Relaxed crystal structures

RhP3 (R-3c), relaxed in r2SCAN:
{"group": "R-3c", "cell": {"a": 8.868, "c": 5.239}, "sites": [["Rh", "6b", 0, 0, 0], ["P", "18e", 0.231, 0, 0.25]]}

YF3 (R-3c), relaxed in r2SCAN:
{"group": "R-3c", "cell": {"a": 6.151, "c": 15.07}, "sites": [["Y", "6b", 0, 0, 0], ["F", "18e", 0.4906, 0, 0.25]]}
